Relaxed surfaces of Y8La4Ni8Cu4Si20SeS3 (Pmm2)

Miller indices refer to the conventional cell with roughly a = 8.1 Å, b = 4.0 Å, c = 25.7 Å. A slab's termination, or an adsorbate's site, needn't be the most stable one. Unless it was free, the lattice is the bulk crystal's, which may come from another functional.

A (001) slab (4 Cu, 4 La, 8 Ni, 3 S, 1 Se, 20 Si and 8 Y atoms), relaxed in r2SCAN with the first 28 atoms held:
48
Lattice="3.9945 0 0 0 8.0592 0 0 0 39.1384" pbc="T T F"
Ni 1.997 2.017 12.64
Ni 1.997 6.042 12.64
Y 0 0 13.893
Y 0 4.03 13.899
Si 1.997 2.015 14.908
Si 1.997 6.045 14.908
Si 0 2.014 16.232
Si 0 6.045 16.232
Y 1.997 0 17.296
Y 1.997 4.03 17.298
Ni 0 2.014 18.48
Ni 0 6.045 18.48
Si 0 0 19.622
Si 1.997 2.014 19.61
Si 0 4.03 19.62
Si 1.997 6.046 19.61
Ni 1.997 4.03 20.748
Ni 1.997 0 20.753
Y 0 2.014 21.934
Y 0 6.045 21.934
Si 1.997 0 23.002
Si 1.997 4.03 22.995
Si 0 0 24.328
Si 0 4.03 24.317
Y 1.997 2.016 25.337
Y 1.997 6.044 25.337
Ni 0 0 26.599
Ni 0 4.03 26.581
Se 0 0 7.732
S 0 4.03 7.913
La 1.997 2.043 8.854
La 1.997 6.016 8.854
Cu 0 0 10.185
Cu 0 4.03 10.221
Si 1.997 0 11.482
Si 0 2.007 11.484
Si 1.997 4.03 11.5
Si 0 6.053 11.484
Si 0 2.018 27.741
Si 1.997 4.03 27.745
Si 0 6.041 27.741
Si 1.997 0 27.753
Cu 1.997 2.018 29.027
Cu 1.997 6.041 29.027
La 0 0 30.393
La 0 4.03 30.399
S 1.997 2.015 31.332
S 1.997 6.044 31.332

A (213) slab (16 Cu, 16 La, 32 Ni, 12 S, 4 Se, 80 Si and 32 Y atoms), relaxed in r2SCAN with the first 76 atoms held:
192
Lattice="11.3479 0 0 -2.9115 27.0847 0 0 0 26.4166" pbc="T T F"
La 2.713 14.714 11.216
La 8.387 14.802 11.245
Y -0.149 24.337 11.413
Y 5.525 24.332 11.411
Ni 1.331 2.047 11.505
Ni 7.006 2.047 11.506
S -0.127 15.573 11.498
S 5.552 15.572 11.502
Si 1.307 11.747 11.728
Si 4.149 11.734 11.729
Si 6.981 11.736 11.724
Si 9.812 11.737 11.719
Si 2.688 25.295 11.73
Si 8.362 25.295 11.73
Si -0.099 8.045 11.997
Si 5.575 8.035 11.993
Si -1.555 21.602 12.002
Si 1.279 21.596 11.997
Si 4.119 21.602 12.002
Si 6.958 21.595 12.002
Ni 4.169 4.2 12.218
Ni 9.843 4.205 12.22
Se 2.713 17.675 12.196
S 8.387 17.752 12.221
Y 2.738 9.002 12.314
Y 8.411 9.002 12.313
La -0.149 18.593 12.474
La 5.575 18.578 12.521
Y 1.331 5.326 12.591
Y 7.006 5.326 12.591
Ni -0.099 10.201 12.71
Ni 5.575 10.184 12.705
Si 4.169 6.334 12.924
Si 9.843 6.34 12.927
Cu 2.713 19.979 12.959
Cu 8.387 19.96 12.952
Si -0.075 2.674 13.206
Si 2.762 2.683 13.21
Si 5.6 2.674 13.208
Si 8.436 2.685 13.211
Cu 2.749 12.485 13.478
Cu 8.4 12.492 13.456
Si 1.282 26.106 13.493
Si 6.956 26.106 13.492
Ni 5.551 22.25 13.712
Ni -0.126 22.251 13.709
Y 1.356 0.033 13.827
Y 7.03 0.031 13.827
La -0.099 13.823 13.909
La 5.575 13.91 13.938
Y 2.713 23.44 14.104
Y 8.387 23.445 14.106
Ni 4.194 1.155 14.199
Ni 9.867 1.155 14.198
S 2.74 14.68 14.195
S 8.409 14.682 14.191
Si 1.337 10.842 14.422
Si 4.169 10.845 14.417
Si 7 10.846 14.412
Si 9.843 10.855 14.421
Si -0.124 24.403 14.423
Si 5.55 24.403 14.423
Si 2.762 7.143 14.686
Si 8.436 7.153 14.69
Si -1.533 20.705 14.69
Si 1.307 20.711 14.695
Si 4.146 20.703 14.695
Si 6.981 20.711 14.695
Ni 1.356 3.309 14.912
Ni 7.03 3.314 14.913
Se -0.099 16.783 14.889
S 5.575 16.861 14.915
Y -0.074 8.111 15.007
Y 5.599 8.111 15.006
La 2.762 17.686 15.214
La 8.387 17.702 15.167
Si 9.833 0.695 8.123
Si 2.88 4.334 8.083
Si 5.367 4.339 8.086
Si 4.212 0.514 8.162
Cu 2.697 14.005 8.308
Cu 8.393 14.031 8.339
Y 1.296 1.785 8.542
Y 6.954 1.802 8.517
S 2.71 16.27 8.527
S 8.389 16.296 8.554
La 5.547 15.642 8.662
La -0.121 15.717 8.687
Ni 5.515 23.858 8.748
Ni 4.125 2.586 8.845
Ni -0.18 23.812 8.754
Y 2.63 25.093 8.84
Y 8.282 25.135 8.842
Si -0.242 26.049 8.906
Si 5.458 26.108 8.906
Ni 9.796 2.754 8.957
Si 1.089 12.542 9.053
Si 4.332 12.546 9.068
Si 6.788 12.545 9.07
Si 9.989 12.535 9.062
Se 5.535 18.656 9.277
Si 2.743 8.901 9.387
Si 8.442 8.861 9.371
S -0.139 18.66 9.425
Si -1.83 22.424 9.378
Si 1.499 22.425 9.379
Si 3.856 22.448 9.365
Si 7.17 22.443 9.393
Ni 1.344 5.068 9.562
Ni 6.902 5.071 9.558
Y -0.146 9.892 9.686
Y 5.532 9.89 9.697
La 2.662 19.425 9.735
La 8.402 19.388 9.774
Y 9.777 6.192 9.95
Y 4.099 6.28 9.951
Ni 2.704 11.093 9.967
Ni 8.38 11.061 9.956
Cu -0.156 20.92 10.043
Si 1.241 7.244 10.097
Si 6.978 7.232 10.148
Cu 5.515 20.955 10.078
Si 2.784 3.532 10.506
Si 5.504 3.512 10.505
Si -0.108 3.583 10.475
Si 8.377 3.593 10.475
Si -1.578 26.969 10.804
Si 4.106 26.973 10.804
Cu -0.132 13.4 10.906
Cu 5.564 13.396 10.926
Y 4.148 0.871 11.176
Y 9.823 0.913 11.172
Ni 2.692 23.172 11.233
Ni 8.374 23.175 11.242
Y 4.212 4.442 15.245
Y 9.888 4.492 15.242
Ni 2.76 9.263 15.179
Ni 8.422 9.278 15.181
Cu 5.564 19.043 15.506
Cu -0.095 19.065 15.516
Si 1.354 5.477 15.617
Si 7.018 5.472 15.612
Si -0.099 1.827 15.913
Si 2.792 1.774 15.943
Si 5.663 1.765 15.945
Si 8.533 1.847 15.913
Cu 5.603 11.577 16.326
Si -1.462 25.197 16.327
Si 4.146 25.203 16.272
Cu -0.064 11.516 16.395
Ni 8.422 21.345 16.459
Ni 2.744 21.363 16.463
Y 1.349 26.248 16.469
Y 7.026 26.158 16.466
La 2.75 13.092 16.648
La 8.433 13.062 16.64
Y -0.079 22.539 16.735
Y 5.593 22.545 16.726
Ni 1.342 0.29 16.857
Ni 7.138 0.283 16.857
Si 1.629 10.028 17.034
Si 3.986 10.025 17.014
Si 7.234 10.03 17.034
Si 9.603 10.034 17.026
S -0.075 13.772 16.975
S 5.577 13.809 16.953
Si 8.384 23.541 17.034
Si 2.684 23.57 17.045
Si 6.798 19.884 17.349
Si -1.321 19.88 17.369
Si 1.14 19.888 17.375
Si 4.34 19.887 17.366
Ni 4.237 2.6 17.46
Si 5.666 6.329 17.51
Si 0.017 6.42 17.517
Ni 9.911 2.787 17.574
Y 2.851 7.318 17.574
Y 8.484 7.369 17.577
Ni 5.613 8.572 17.67
Ni -0.047 8.668 17.657
La 5.54 16.728 17.738
La -0.06 16.745 17.805
Y 1.388 3.578 17.877
Y 7.083 3.559 17.9
S 2.74 16.119 17.902
Se 8.413 16.023 18.073
Cu 2.747 18.4 18.121
Cu 8.414 18.421 18.109
Si 8.671 1.026 18.327
Si 11.152 1.03 18.331
Si 4.203 4.659 18.293
Si 9.823 4.863 18.253

A (213) slab (16 Cu, 16 La, 32 Ni, 12 S, 4 Se, 80 Si and 32 Y atoms), relaxed in r2SCAN with the first 76 atoms held:
192
Lattice="11.3479 0 0 -2.9115 27.0847 0 0 0 26.415" pbc="T T F"
La -0.099 13.823 11.214
La 5.575 13.91 11.243
Y 2.713 23.44 11.409
Y 8.387 23.445 11.411
Ni 4.194 1.155 11.504
Ni 9.867 1.155 11.503
S 2.74 14.68 11.501
S 8.409 14.682 11.496
Si 1.337 10.842 11.728
Si 4.169 10.845 11.723
Si 7 10.846 11.717
Si 9.843 10.855 11.726
Si -0.124 24.403 11.728
Si 5.55 24.403 11.728
Si 2.762 7.143 11.992
Si 8.436 7.153 11.995
Si -1.533 20.705 11.995
Si 1.307 20.711 12
Si 4.146 20.703 12
Si 6.981 20.711 12
Ni 1.356 3.309 12.217
Ni 7.03 3.314 12.218
Se -0.099 16.783 12.194
S 5.575 16.861 12.22
Y -0.074 8.111 12.313
Y 5.599 8.111 12.311
La 2.762 17.686 12.519
La 8.387 17.702 12.472
Y 4.194 4.434 12.589
Y 9.867 4.434 12.589
Ni 2.762 9.292 12.703
Ni 8.436 9.309 12.709
Si 1.356 5.442 12.923
Si 7.03 5.449 12.925
Cu -0.099 19.088 12.957
Cu 5.575 19.068 12.951
Si -0.05 1.792 13.209
Si 2.788 1.782 13.206
Si 5.624 1.794 13.209
Si 8.46 1.783 13.205
Cu -0.063 11.593 13.477
Cu 5.588 11.601 13.455
Si -1.53 25.215 13.491
Si 4.143 25.215 13.491
Ni 2.739 21.359 13.71
Ni 8.41 21.36 13.707
Y 1.307 26.225 13.825
Y 6.981 26.227 13.826
La 8.436 12.931 13.907
La 2.762 13.019 13.936
Y -0.099 22.549 14.103
Y 5.575 22.554 14.104
Ni 1.382 0.264 14.198
Ni 7.055 0.264 14.196
S -0.072 13.789 14.194
S 5.597 13.79 14.189
Si 1.356 9.953 14.416
Si 4.188 9.954 14.41
Si 7.03 9.964 14.419
Si 9.873 9.951 14.421
Si 2.738 23.512 14.421
Si 8.412 23.512 14.421
Si -0.05 6.252 14.685
Si 5.624 6.262 14.688
Si -1.505 19.819 14.693
Si 1.334 19.812 14.693
Si 4.169 19.819 14.693
Si 7.003 19.813 14.689
Ni 4.218 2.422 14.911
Ni 9.892 2.418 14.91
Se 8.436 15.892 14.887
S 2.762 15.969 14.913
Y 2.787 7.22 15.005
Y 8.462 7.219 15.006
La -0.05 16.795 15.212
La 5.575 16.811 15.165
Si -0.265 3.365 8.035
Si 8.592 3.367 8.038
Si 4.092 26.857 8.146
Si -1.476 26.838 8.179
Cu -0.107 13.104 8.305
Cu 5.587 13.141 8.333
Y 9.811 0.744 8.51
S -0.1 15.368 8.523
Y 4.161 0.885 8.581
S 5.579 15.403 8.552
La 2.738 14.751 8.659
La 8.417 14.831 8.686
Ni 1.263 1.898 8.808
Ni 7.039 1.92 8.796
Ni 2.698 22.955 8.757
Ni 8.371 22.974 8.752
Y -0.189 24.234 8.838
Y 5.485 24.251 8.844
Si 2.639 25.199 8.935
Si 8.339 25.21 8.9
Si 7.172 11.638 9.062
Si 1.533 11.651 9.057
Si 3.986 11.651 9.068
Si 9.622 11.654 9.055
Se 2.724 17.765 9.279
Si -0.052 8.015 9.365
Si 5.634 7.956 9.375
S 8.397 17.762 9.431
Si -1.326 21.54 9.372
Si 1.033 21.558 9.361
Si 4.378 21.552 9.383
Si 6.735 21.554 9.377
Ni 4.167 4.122 9.734
Ni 9.827 4.308 9.676
Y 2.724 8.991 9.692
Y 8.397 9.004 9.692
La -0.15 18.545 9.732
La 5.59 18.508 9.771
Y 1.268 5.293 9.864
Y 6.996 5.286 9.873
Ni -0.101 10.207 9.961
Ni 5.568 10.158 9.956
Si 4.12 6.322 10.095
Cu 8.382 20.016 10.052
Cu 2.709 20.076 10.066
Si 9.832 6.42 10.218
Si 2.665 2.64 10.457
Si 5.673 2.643 10.467
Si -0.098 2.672 10.501
Si 8.431 2.661 10.505
Si 1.293 26.089 10.817
Si 6.976 26.073 10.834
Cu 2.752 12.504 10.92
Cu 8.398 12.509 10.904
Y 1.334 0.013 11.166
Y 7.02 0.01 11.165
Ni -0.121 22.28 11.228
Ni 5.564 22.283 11.24
Y 1.404 3.563 15.249
Y 7.065 3.566 15.249
Ni -0.058 8.374 15.181
Ni 5.615 8.384 15.177
Cu 2.759 18.151 15.505
Cu 8.438 18.175 15.518
Si 4.198 4.594 15.583
Si 9.881 4.569 15.597
Si 2.835 0.905 15.914
Si 5.653 0.915 15.91
Si 0.073 0.935 15.96
Si 8.413 0.932 15.951
Si 1.343 24.24 16.2
Cu 2.787 10.662 16.346
Si 7.054 24.329 16.322
Cu 8.467 10.651 16.367
Ni -0.072 20.453 16.462
Ni 5.605 20.48 16.458
Y -1.442 25.365 16.549
Y 4.179 25.373 16.543
La -0.065 12.194 16.647
La 5.623 12.162 16.64
Y 2.774 21.65 16.728
Y 8.451 21.656 16.726
Ni 1.345 26.353 16.739
Ni 7.007 26.531 16.675
Si 1.144 9.14 17.021
Si 4.443 9.124 17.028
Si 6.814 9.131 17.025
Si 10.126 9.129 17.033
S 2.766 12.908 16.952
S 8.459 12.897 16.966
Si 5.54 22.69 17.039
Si -0.121 22.645 17.052
Si 3.99 19 17.348
Si -1.685 18.998 17.382
Si 1.531 18.986 17.361
Si 7.202 18.997 17.364
Si 2.835 5.468 17.519
Si 8.538 5.463 17.48
Ni 1.476 1.689 17.606
Ni 7.044 1.66 17.618
Y 0.012 6.441 17.574
Y 5.694 6.425 17.57
Ni 2.8 7.711 17.657
Ni 8.481 7.706 17.656
La 2.725 15.83 17.736
Y 9.925 2.693 17.833
La 8.473 15.853 17.804
Y 4.273 2.84 17.906
S -0.074 15.233 17.896
Se 5.598 15.134 18.074
Cu -0.073 17.514 18.123
Cu 5.596 17.529 18.106
Si 1.301 3.836 18.234
Si 7.083 3.807 18.268
Si 3.001 0.217 18.378
Si 5.491 0.214 18.376

A (213) slab (16 Cu, 16 La, 32 Ni, 12 S, 4 Se, 80 Si and 32 Y atoms), relaxed in r2SCAN with the first 76 atoms held:
192
Lattice="11.3479 0 0 -2.9115 27.0847 0 0 0 26.1672" pbc="T T F"
S 5.597 13.79 11.248
Y -0.099 22.549 11.161
Y 5.575 22.554 11.163
Ni 1.382 0.264 11.256
Ni 7.055 0.264 11.255
S -0.072 13.789 11.252
Si 1.356 9.953 11.474
Si 4.188 9.954 11.469
Si 7.03 9.964 11.478
Si 9.873 9.951 11.479
Si 2.738 23.512 11.48
Si 8.412 23.512 11.48
Si -0.05 6.252 11.743
Si 5.624 6.262 11.747
Si 7.003 19.813 11.747
Si -1.505 19.819 11.752
Si 1.334 19.812 11.752
Si 4.169 19.819 11.752
Se 8.436 15.892 11.946
Ni 4.218 2.422 11.97
Ni 9.892 2.418 11.968
S 2.762 15.969 11.971
Y 2.787 7.22 12.063
Y 8.462 7.219 12.064
La 5.575 16.811 12.224
Y 1.381 3.543 12.341
Y 7.055 3.543 12.34
La -0.05 16.795 12.271
Ni -0.05 8.401 12.455
Ni 5.624 8.418 12.46
Si 4.218 4.557 12.676
Si 9.892 4.551 12.674
Cu 2.762 18.177 12.702
Cu 8.436 18.196 12.708
Si -0.024 0.891 12.958
Si 2.812 0.902 12.961
Si 5.648 0.891 12.956
Si 8.486 0.9 12.96
Cu 2.776 10.709 13.206
Cu 8.473 10.702 13.228
Si 1.331 24.324 13.242
Si 7.006 24.323 13.243
Ni -0.073 20.467 13.462
Ni 5.598 20.468 13.459
Y -1.505 25.333 13.577
Y 4.169 25.335 13.577
La 5.624 12.04 13.659
La -0.05 12.128 13.688
S 2.785 12.899 13.941
S 8.464 12.897 13.945
Y 2.762 21.663 13.856
Y 8.436 21.657 13.854
Ni 1.331 26.457 13.948
Ni 7.006 26.457 13.949
Si 1.376 9.063 14.162
Si 4.218 9.072 14.171
Si 7.061 9.059 14.172
Si 9.892 9.062 14.167
Si -0.075 22.621 14.173
Si 5.6 22.62 14.173
Si 2.812 5.37 14.44
Si 8.486 5.36 14.436
Si -1.478 18.92 14.445
Si 1.356 18.928 14.445
Si 4.191 18.922 14.44
Si 7.03 18.928 14.445
Se 5.624 15 14.639
Ni 1.406 1.531 14.663
Ni 7.08 1.526 14.661
S -0.05 15.078 14.665
Y -0.025 6.328 14.756
Y 5.65 6.328 14.757
La 2.762 15.919 14.917
Y 4.243 2.651 15.034
Y 9.917 2.651 15.034
La 8.486 15.904 14.964
Si 1.308 26.033 7.897
Si 6.98 26.052 7.898
Cu 2.773 12.241 8.122
Cu 8.425 12.208 8.088
Y 1.342 0.01 8.338
Y 7.014 0.015 8.338
S 2.767 14.503 8.321
S 8.437 14.468 8.29
La -0.075 13.857 8.418
La 5.607 13.933 8.443
Ni -0.12 22.1 8.501
Ni 5.545 22.136 8.498
Ni 4.168 1.036 8.636
Ni 9.847 1.055 8.636
Y 2.676 23.374 8.593
Y 8.336 23.378 8.592
Si -0.15 24.346 8.671
Si 5.522 24.369 8.674
Si 4.368 10.736 8.823
Si 6.816 10.741 8.819
Si 10.06 10.746 8.831
Si 1.165 10.751 8.831
Se -0.089 16.88 9.034
Si 2.819 7.055 9.13
Si 8.495 7.069 9.133
Si -1.782 20.691 9.101
Si 1.562 20.683 9.122
Si 3.931 20.673 9.113
Si 7.195 20.676 9.113
S 5.587 16.871 9.186
Ni 1.348 3.224 9.382
Ni 7.021 3.232 9.388
Y -0.093 8.087 9.44
Y 5.576 8.088 9.44
La 2.779 17.642 9.525
La 8.387 17.683 9.491
Y 4.153 4.409 9.703
Y 9.825 4.409 9.7
Ni 2.756 9.259 9.71
Ni 8.432 9.279 9.719
Si 1.305 5.418 9.841
Si 6.98 5.427 9.844
Cu 5.57 19.13 9.805
Cu -0.105 19.203 9.805
Si -0.109 1.769 10.244
Si 5.561 1.77 10.241
Si 2.814 1.777 10.253
Si 8.484 1.777 10.252
Si -1.517 25.195 10.569
Si 4.157 25.199 10.572
Cu -0.059 11.615 10.678
Cu 5.59 11.619 10.657
Y 1.282 26.194 10.941
Y 6.956 26.197 10.943
La 8.44 12.945 11.012
La 2.766 13.054 11.046
Ni 2.752 21.391 10.984
Ni 8.41 21.391 10.977
Ni 2.802 7.495 14.93
Ni 8.481 7.482 14.929
Si 1.385 3.702 15.337
Si 7.057 3.699 15.338
Cu -0.055 17.259 15.255
Cu 5.632 17.281 15.263
Si 2.864 0.028 15.692
Si 5.665 0.019 15.698
Si 8.537 0.027 15.693
Si 11.342 0.02 15.697
Si -1.477 23.371 15.944
Si 4.199 23.37 15.946
Cu -0.026 9.788 16.085
Cu 5.657 9.764 16.119
Ni 2.79 19.574 16.211
Ni 8.465 19.574 16.214
Y 1.391 24.477 16.343
Y 7.065 24.478 16.344
La 2.809 11.286 16.396
La 8.472 11.319 16.403
Y -0.041 20.756 16.474
Y 5.634 20.75 16.472
Ni -1.464 25.494 16.528
Ni 4.207 25.494 16.529
S -0.047 12.027 16.705
S 5.647 12.007 16.721
Si 7.321 8.249 16.771
Si 1.627 8.258 16.77
Si 3.996 8.257 16.767
Si 9.685 8.26 16.761
Si 2.748 21.768 16.807
Si 8.422 21.768 16.806
Si -1.286 18.093 17.11
Si 1.172 18.102 17.104
Si 4.393 18.092 17.106
Si 6.857 18.104 17.131
Si 0.044 4.601 17.248
Si 5.719 4.609 17.249
Y 2.871 5.565 17.321
Y 8.55 5.561 17.321
Ni 4.284 0.812 17.421
Ni 9.957 0.804 17.423
Ni -0.009 6.845 17.412
Ni 5.666 6.858 17.41
La -0.086 14.946 17.489
La 5.66 14.965 17.555
Y 1.456 1.938 17.664
Y 7.127 1.936 17.664
S 8.461 14.332 17.652
Se 2.786 14.237 17.829
Cu 2.782 16.634 17.857
Cu 8.463 16.613 17.871
Si 4.2 3.002 17.998
Si 9.874 2.995 17.998
Si -2.726 26.413 18.174
Si -0.204 26.408 18.174
Si 2.942 26.412 18.174
Si 5.465 26.406 18.176

A (212) slab (16 Cu, 16 La, 32 Ni, 12 S, 4 Se, 80 Si and 32 Y atoms), relaxed in r2SCAN with the first 78 atoms held:
192
Lattice="11.3479 0 0 5.6243 26.3314 0 0 0 27.4793" pbc="T T F"
Se 5.624 14.818 11.576
S 11.298 14.898 11.594
Si 4.218 8.874 11.717
Si 7.061 8.861 11.72
Si 9.892 8.862 11.715
Si 12.724 8.863 11.709
La 8.486 15.75 11.807
La 14.11 15.761 11.759
Si 9.867 23.338 12.004
Si 15.542 23.338 12.004
Cu 5.624 17.189 12.099
Cu 11.298 17.169 12.095
Y 7.03 24.377 12.233
Y 12.704 24.379 12.233
Si 2.812 5.218 12.363
Si 8.486 5.208 12.361
Ni 9.867 25.533 12.487
Ni 15.542 25.533 12.489
Y 5.65 6.203 12.581
Y 11.322 6.204 12.58
Ni 8.463 19.525 12.616
Ni 14.134 19.525 12.613
Ni 8.486 7.419 12.849
Ni 2.812 7.436 12.853
Y 5.624 20.749 12.885
Y 11.298 20.754 12.886
Ni 1.406 1.422 12.978
Ni 7.08 1.417 12.977
Si 8.461 21.739 13.103
Si 14.135 21.739 13.104
Y 4.243 2.574 13.232
Y 9.917 2.574 13.233
Cu 5.661 9.787 13.383
Cu 11.311 9.792 13.36
Si 1.406 3.618 13.463
Si 7.08 3.611 13.461
La 2.812 11.162 13.675
La 8.486 11.252 13.694
Si 12.727 18.088 13.748
Si 4.218 18.094 13.752
Si 7.058 18.087 13.753
Si 9.892 18.094 13.752
S 5.652 12.044 13.872
S 11.321 12.045 13.867
Si 2.836 0 14.116
Si 5.674 0.009 14.119
Si 8.512 -0.001 14.118
Si 11.348 0.011 14.119
Se 14.16 14.207 14.347
S 8.486 14.287 14.364
Si 4.249 8.249 14.49
Si 7.08 8.251 14.485
Si 9.911 8.252 14.479
Si 12.754 8.262 14.487
La 11.298 15.149 14.529
La 5.674 15.139 14.577
Si 7.055 22.727 14.774
Si 12.729 22.727 14.774
Cu 8.486 16.558 14.865
Cu 14.16 16.577 14.87
Y 9.892 23.768 15.004
Y 15.566 23.766 15.003
Si 5.674 4.597 15.131
Si 11.348 4.607 15.133
Ni 7.055 24.922 15.258
Ni 12.73 24.922 15.259
Y 2.838 5.592 15.351
Y 8.51 5.592 15.35
Ni 5.651 18.913 15.387
Ni 11.321 18.914 15.384
Ni 5.674 6.807 15.619
Ni 11.348 6.825 15.623
Ni 4.268 0.806 15.747
Ni 9.942 0.811 15.748
Y 8.486 20.143 15.656
Y 14.16 20.138 15.655
Si 5.649 21.128 15.874
Si 11.323 21.128 15.874
Cu 5.631 10.783 8.113
S 5.649 13.053 8.077
S 11.342 13.122 8.125
Cu 11.319 10.839 8.153
La 8.478 12.444 8.265
La 2.828 12.492 8.27
Se 8.522 15.548 8.516
Si 6.908 19.226 8.496
S 14.178 15.662 8.552
Si 5.788 1.172 8.818
Si 8.302 1.185 8.825
Si 4.007 9.416 8.998
Si 7.262 9.413 9.016
Si 9.713 9.424 9.016
Si 12.909 9.408 9.003
La 5.657 16.423 8.993
La 11.364 16.151 9.065
Cu 8.584 17.862 9.194
Si 7.011 23.928 9.227
Si 12.781 23.751 9.301
Cu 14.133 17.73 9.415
Y 9.836 25.014 9.548
Y 15.504 25.033 9.526
Si 5.662 5.807 9.674
Si 11.359 5.767 9.66
Ni 12.671 25.884 9.77
Y 2.769 6.824 9.87
Y 8.451 6.821 9.881
Ni 6.998 26.05 9.88
Ni 5.62 8.048 10.04
Ni 11.297 8.016 10.03
Ni 5.57 20.15 9.961
Y 8.384 21.291 10.123
Ni 4.254 2.021 10.232
Ni 9.828 2.032 10.236
Ni 11.251 20.146 10.152
Y 14.076 21.26 10.182
Si 11.211 22.339 10.213
Si 5.552 22.369 10.24
Y 1.343 3.177 10.514
Y 7.011 3.256 10.506
Si 4.154 4.238 10.551
Si 9.897 4.236 10.614
Cu 2.782 10.47 10.752
Cu 8.485 10.471 10.774
La 5.638 11.798 10.945
Si 7.087 18.642 10.937
Si 12.722 18.67 10.948
La 11.314 11.907 10.976
Si 9.833 18.633 10.964
Si 4.184 18.707 10.99
S 2.8 12.729 11.056
S 8.475 12.728 11.066
Si 2.822 0.647 11.319
Si 5.684 0.593 11.337
Si 8.437 0.59 11.34
Si 11.284 0.649 11.317
Y 1.456 2.022 15.96
Y 7.124 1.963 15.963
Si 4.27 3.034 16.23
Si 9.931 3.022 16.223
Cu 8.519 9.16 16.296
Cu 2.875 9.04 16.437
La 11.351 10.557 16.449
La 5.693 10.672 16.491
Si 10.011 17.406 16.524
Si 4.175 17.483 16.537
Si 12.742 17.495 16.506
Si 7.089 17.437 16.596
S 2.879 11.342 16.72
S 8.492 11.442 16.654
Si 11.315 25.713 16.918
Si 14.199 25.716 16.92
Si 5.733 25.793 16.891
Si 8.431 25.769 16.893
Si 6.958 7.71 17.291
Si 10.113 7.728 17.327
Si 12.521 7.717 17.342
Se 11.343 13.457 17.279
S 5.735 13.728 17.284
La 8.529 14.474 17.31
Si 4.584 7.723 17.369
La 14.228 14.271 17.364
Cu 11.448 15.769 17.511
Si 15.61 22.148 17.604
Cu 5.583 15.975 17.708
Si 9.957 22.115 17.679
Y 7.122 23.081 17.731
Y 12.785 23.218 17.72
Si 8.581 4.029 18.03
Si 2.939 4.164 18.023
Y 5.78 5.039 18.026
Y 11.389 5.098 18.026
Ni 8.54 6.257 18.021
Ni 2.886 6.41 18
Ni 8.616 18.374 18.048
Ni 9.868 24.335 17.99
Ni 15.675 24.352 17.986
Ni 14.108 18.551 18.062
Y 5.66 19.419 18.308
Ni 7.14 0.318 18.357
Y 11.381 19.593 18.379
Ni 1.476 0.562 18.455
Si 8.432 20.554 18.582
Si 14.105 20.713 18.574
Y 9.996 1.343 18.698
Y 4.302 1.366 18.672
Si 1.403 2.691 18.924
Si 7.119 2.452 18.974
Si 3.916 16.893 19.036
Si 10.099 16.955 19.037
Si 12.76 16.953 18.983
Si 5.862 25.217 19.382
Si 8.337 25.224 19.382
